Relaxed structures from a DFT study of NH3 adsorbed on chlorinated monoclinic HfO2(-111), with 2.3 terminal Cl and 6.9 bridging Cl per nm²

They can include metastable forms and reference structures, such as a clean host or a free molecule. Learned potentials proposed many of the starting structures, and made any amorphous part.

A slab (Cl24H3Hf36NO60), relaxed in r2SCAN+rVV10 with the first 42 atoms held:
124
Lattice="11.8704 0 0 -4.9449 11.0328 0 0 0 28" pbc="T T F"
Cl 4.511 2.11 5
Cl -1.092 5.788 5.001
Cl 5.171 9.465 5
Cl -0.351 2.509 5.469
Cl 5.913 6.187 5.468
Cl 0.31 9.863 5.469
Cl 7.944 3.608 5.684
Cl 2.34 7.286 5.684
Cl -3.265 10.963 5.684
Cl 7.888 0.628 5.99
Cl 2.283 4.305 5.99
Cl -3.322 7.982 5.99
O 10.39 0.469 7.192
Hf 9.594 2.335 7.177
O 4.785 4.146 7.191
Hf 3.989 6.012 7.177
O -0.821 7.824 7.192
Hf -1.616 9.69 7.177
Hf 3.752 2.41 7.281
Hf -1.853 6.087 7.281
Hf 4.412 9.765 7.281
O 4.139 0.48 7.472
O -1.466 4.158 7.473
O 4.799 7.835 7.473
Hf 6.124 0.074 7.667
Hf 0.519 3.752 7.667
Hf 6.784 7.429 7.666
O 1.78 2.051 7.759
O 8.045 5.729 7.76
O 2.44 9.406 7.759
Hf 0.452 0.42 7.875
Hf 6.717 4.098 7.874
Hf 1.112 7.775 7.874
O 5.896 2.092 8.122
O 0.29 5.77 8.122
O 6.556 9.447 8.122
O -0.585 2.196 8.509
O 5.681 5.873 8.509
O 0.076 9.551 8.509
O 8.383 2.891 8.671
O 2.777 6.569 8.671
O -2.828 10.246 8.671
O 3.761 2.918 9.391
O -1.841 6.6 9.386
O 4.423 10.283 9.371
O 1.029 3.865 9.746
O 7.279 7.541 9.741
O 6.617 0.196 9.752
O 0.231 0.294 9.986
O 6.493 3.971 9.981
O 0.886 7.643 9.993
Hf 5.445 2.033 10.275
Hf -0.158 5.714 10.285
Hf 6.099 9.383 10.269
O -1.403 4.089 10.434
O 4.844 7.762 10.44
O 4.196 0.41 10.458
Hf -0.267 2.314 10.629
Hf 8.539 3.497 10.648
Hf 5.987 5.992 10.621
Hf 2.918 7.152 10.662
Hf 0.373 9.688 10.67
Hf -2.68 10.841 10.679
O 9.678 1.698 10.836
O 4.063 5.362 10.827
O -1.54 9.046 10.857
Hf 8.433 0.065 10.954
Hf 2.821 3.729 10.983
Hf -2.781 7.414 10.967
O 1.762 1.817 11.304
O 8.021 5.508 11.281
O 2.404 9.184 11.277
O 7.253 1.931 11.482
O 1.633 5.571 11.523
O -3.976 9.265 11.48
O 4.497 2.825 11.889
O -1.104 6.517 11.889
O 5.14 10.172 11.86
O -0.108 2.922 12.64
O 6.143 6.586 12.636
O 8.881 3.627 12.73
O 3.233 7.251 12.745
O 0.491 10.232 12.74
O -2.358 10.938 12.769
O 7.995 0.018 13.106
O -3.212 7.374 13.124
O 2.386 3.651 13.162
O 0.162 0.078 13.422
Hf 1.555 1.655 13.427
Hf 7.816 5.374 13.404
Hf 2.19 9.044 13.38
Hf 7.772 2.047 13.503
O 6.49 3.755 13.462
O 0.867 7.406 13.516
Hf -3.5 9.395 13.521
Hf 2.128 5.686 13.567
O 9.734 1.639 13.806
O 4.114 5.272 13.806
Hf 4.521 3.347 13.961
Hf -1.108 7.065 13.999
O -1.529 8.997 13.967
Hf 5.138 10.726 13.954
Hf -1.344 3.472 14.128
Hf 4.89 7.12 14.125
O 4.09 8.984 14.119
O 3.478 1.601 14.196
O -2.153 5.339 14.159
Hf -0.704 10.777 14.401
Cl 6.11 1.489 15.18
Cl 6.601 8.764 15.177
Cl 0.388 5.157 15.264
Cl 0.291 2.21 15.604
Cl 6.583 5.825 15.594
Cl 1.207 9.468 15.619
Cl -3.013 10.645 15.699
Cl 8.622 3.269 15.809
Cl 3.044 6.846 15.846
Cl 3.895 3.606 16.33
Cl 4.539 11.019 16.291
Cl -1.688 7.372 16.37
N 4.318 0.2 16.826
H 3.825 1.076 17.007
H 5.243 0.288 17.234
H -1.106 10.491 17.328

A slab (Cl24H3Hf36NO60), relaxed in r2SCAN+rVV10 with the first 42 atoms held:
124
Lattice="11.8704 0 0 -4.9449 11.0328 0 0 0 28" pbc="T T F"
Cl 4.511 2.11 5
Cl -1.092 5.788 5.001
Cl 5.171 9.465 5
Cl -0.351 2.509 5.469
Cl 5.913 6.187 5.468
Cl 0.31 9.863 5.469
Cl 7.944 3.608 5.684
Cl 2.34 7.286 5.684
Cl -3.265 10.963 5.684
Cl 7.888 0.628 5.99
Cl 2.283 4.305 5.99
Cl -3.322 7.982 5.99
O 10.39 0.469 7.192
Hf 9.594 2.335 7.177
O 4.785 4.146 7.191
Hf 3.989 6.012 7.177
O -0.821 7.824 7.192
Hf -1.616 9.69 7.177
Hf 3.752 2.41 7.281
Hf -1.853 6.087 7.281
Hf 4.412 9.765 7.281
O 4.139 0.48 7.472
O -1.466 4.158 7.473
O 4.799 7.835 7.473
Hf 6.124 0.074 7.667
Hf 0.519 3.752 7.667
Hf 6.784 7.429 7.666
O 1.78 2.051 7.759
O 8.045 5.729 7.76
O 2.44 9.406 7.759
Hf 0.452 0.42 7.875
Hf 6.717 4.098 7.874
Hf 1.112 7.775 7.874
O 5.896 2.092 8.122
O 0.29 5.77 8.122
O 6.556 9.447 8.122
O -0.585 2.196 8.509
O 5.681 5.873 8.509
O 0.076 9.551 8.509
O 8.383 2.891 8.671
O 2.777 6.569 8.671
O -2.828 10.246 8.671
O 3.761 2.918 9.391
O -1.841 6.6 9.386
O 4.422 10.283 9.371
O 1.029 3.865 9.746
O 7.279 7.541 9.74
O 6.617 0.196 9.752
O 0.231 0.294 9.986
O 6.493 3.971 9.981
O 0.886 7.644 9.993
Hf 5.444 2.033 10.275
Hf -0.159 5.714 10.286
Hf 6.099 9.383 10.269
O -1.403 4.089 10.434
O 4.844 7.762 10.44
O 4.196 0.41 10.458
Hf -0.267 2.314 10.629
Hf 8.539 3.497 10.648
Hf 5.987 5.992 10.62
Hf 2.918 7.152 10.662
Hf 0.373 9.688 10.67
Hf -2.68 10.841 10.679
O 9.678 1.698 10.836
O 4.063 5.362 10.827
O -1.54 9.046 10.857
Hf 8.433 0.065 10.954
Hf 2.821 3.729 10.983
Hf -2.781 7.414 10.967
O 1.762 1.817 11.304
O 8.021 5.508 11.281
O 2.403 9.185 11.277
O 7.253 1.931 11.482
O 1.633 5.571 11.523
O -3.976 9.265 11.479
O 4.497 2.825 11.888
O -1.105 6.517 11.889
O 5.139 10.172 11.86
O -0.108 2.923 12.64
O 6.144 6.587 12.636
O 8.882 3.628 12.73
O 3.232 7.252 12.745
O 0.491 10.233 12.74
O -2.358 10.938 12.769
O 7.995 0.018 13.106
O -3.212 7.374 13.124
O 2.386 3.652 13.162
O 0.161 0.079 13.42
Hf 1.555 1.656 13.427
Hf 7.816 5.375 13.404
Hf 2.189 9.045 13.382
Hf 7.773 2.049 13.502
O 6.49 3.756 13.461
O 0.866 7.407 13.515
Hf -3.5 9.396 13.52
Hf 2.128 5.686 13.567
O 9.734 1.64 13.806
O 4.113 5.273 13.805
Hf 4.521 3.347 13.96
Hf -1.108 7.066 13.999
O -1.53 8.998 13.967
Hf 5.138 10.727 13.954
Hf -1.344 3.472 14.129
Hf 4.89 7.12 14.124
O 4.089 8.985 14.12
O 3.477 1.602 14.196
O -2.153 5.34 14.16
Hf -0.704 10.778 14.4
Cl 6.111 1.49 15.178
Cl 6.601 8.764 15.177
Cl 0.389 5.158 15.265
Cl 0.292 2.211 15.604
Cl 6.582 5.826 15.594
Cl 1.205 9.47 15.621
Cl -3.015 10.645 15.699
Cl 8.62 3.27 15.808
Cl 3.044 6.848 15.845
Cl 3.894 3.608 16.329
Cl 4.54 11.019 16.292
Cl -1.687 7.372 16.37
N 4.315 0.213 16.823
H 3.824 1.091 16.997
H 5.239 0.303 17.231
H -1.112 10.51 17.33
